Relaxed surfaces of Al2BiP (I-42d)

Miller indices refer to the conventional cell with roughly a = 6.0 Å, c = 11.8 Å. A slab's termination, or an adsorbate's site, needn't be the most stable one. Unless it was free, the lattice is the bulk crystal's, which may come from another functional.

A (110) slab (12 Al, 6 Bi and 6 P atoms), relaxed in r2SCAN+rVV10:
24
Lattice="7.1656 0 0 -2.3054 6.7846 0 0 0 25.2846" pbc="T T F"
Bi 1.445 6.726 7.021
P 6.01 3.377 7.33
Al -0.875 5.612 7.848
Al 3.956 2.492 8.022
Al 0.066 2.731 9.238
P 2.344 3.446 9.468
Al 2.193 5.862 9.547
Bi 7.036 0.067 9.629
Al 3.413 2.449 11.4
P 3.489 0.052 11.513
Bi 5.964 3.446 11.581
Al -1.09 6.152 11.891
Al 2.492 6.152 13.393
Bi 2.381 3.446 13.703
P 7.071 0.052 13.772
Al -0.17 2.449 13.884
Bi 3.454 0.067 15.655
Al -1.39 5.862 15.737
P 5.927 3.446 15.816
Al 3.649 2.731 16.047
Al 0.374 2.492 17.263
Al 2.708 5.612 17.436
P 2.427 3.377 17.954
Bi -2.137 6.726 18.264

A (102) slab (20 Al, 10 Bi and 10 P atoms), relaxed in r2SCAN+rVV10:
40
Lattice="5.9014 0 0 0 16.5842 0 0 0 23.1412" pbc="T T F"
Bi 0.018 12.33 6.948
Bi 0.138 0.006 6.985
P 0.099 4.249 7.443
P 5.891 8.287 7.405
Al 4.824 2.294 7.812
Al 4.57 14.51 7.897
Al 4.948 6.237 7.971
Al 4.697 10.171 8.061
Al 1.311 8.479 9.348
Al 1.562 12.372 9.257
Bi 2.783 2.033 9.505
Bi 2.796 6.235 9.541
P 2.812 10.337 9.491
P 2.811 14.438 9.467
Al 1.309 16.322 9.49
Al 1.077 4.153 9.59
Al 4.306 14.616 11.35
Bi 5.824 12.354 11.441
P 5.792 16.518 11.452
Al 4.592 2.019 11.571
Al 4.01 10.311 11.571
P 5.792 4.104 11.689
Bi 5.824 8.268 11.7
Al 4.306 6.007 11.792
Bi 2.783 2.006 13.636
Bi 2.796 14.387 13.6
Al 1.077 16.469 13.552
Al 1.309 4.3 13.652
P 2.811 6.185 13.674
P 2.812 10.285 13.651
Al 1.311 12.143 13.793
Al 1.562 8.251 13.884
Al 4.697 10.451 15.081
Al 4.57 6.113 15.244
Al 4.948 14.386 15.171
Al 4.824 1.744 15.329
P 5.891 12.335 15.736
P 0.099 16.373 15.698
Bi 0.138 4.033 16.156
Bi 0.018 8.293 16.194

A (112) slab (16 Al, 8 Bi and 8 P atoms), relaxed in r2SCAN+rVV10 with the first 12 atoms held:
32
Lattice="7.1656 0 0 0 8.3458 0 0 0 28.0292" pbc="T T F"
Bi 2.305 0 11.63
Bi 5.888 2.086 11.63
P 2.305 4.173 11.63
P 5.888 6.259 11.63
Al 2.388 3.977 14.015
Al 5.971 6.456 14.015
Al 2.16 0.196 14.334
Al 5.743 1.89 14.334
P 7.041 0 15.022
P 3.458 2.086 15.022
Bi 7.041 4.173 15.022
Bi 3.458 6.259 15.022
Bi 0.972 5.985 8.007
Bi 5.147 4.086 8.116
Al 3.644 6.316 8.063
P 1.129 2.215 8.247
P 4.822 0.013 8.289
Al 0.085 0.148 8.25
Al 3.43 1.971 8.26
Al 1.243 2.294 10.612
Al 4.829 8.151 10.694
Al 4.576 4.368 10.837
Al 0.997 6.064 10.821
Al 3.49 2.292 17.349
Al 7.146 8.141 17.447
Al 7.003 4.384 17.691
Al 3.035 6.009 17.739
P 4.612 4.207 18.288
P 0.898 6.256 18.586
Bi 4.574 8.325 18.57
Bi 1.131 1.981 18.864
Al 5.63 2.342 19.243

A (211) slab (16 Al, 8 Bi and 8 P atoms), relaxed in r2SCAN+rVV10 with the first 13 atoms held:
32
Lattice="7.1656 0 0 -0.1247 10.9992 0 0 0 24.5551" pbc="T T F"
Al 1.07 0.066 10.368
Bi 2.305 6.277 10.447
Al 6.958 7.284 10.648
P 1.153 2.347 11.091
Al 6.034 3.059 11.171
P 7.041 9.416 11.734
Al 4.756 9.979 12.177
Bi 5.888 5.486 12.378
Al 3.375 6.344 12.942
Bi 4.735 1.556 13.021
Al 2.222 2.562 13.222
P 3.458 8.625 13.665
Al 1.173 9.336 13.745
Bi 1.092 3.378 7.072
Bi 0.416 0.437 7.567
Al 6.236 4.735 8.311
P 6.208 7.089 8.365
Al 5.244 1.073 8.596
Al 4.135 7.658 9.109
P 4.648 3.234 9.18
Al 2.293 3.685 9.518
Bi 3.504 10.206 9.711
P 2.292 4.731 14.303
Al -0.015 5.359 14.839
Bi 1.055 0.767 14.852
Al 4.943 9.171 15.484
Al 5.856 1.729 15.662
Al 3.843 3.755 15.823
Bi 0.137 7.899 15.878
Al 3.157 1.312 16.355
P 6.046 3.968 16.388
P 4.769 10.969 16.955
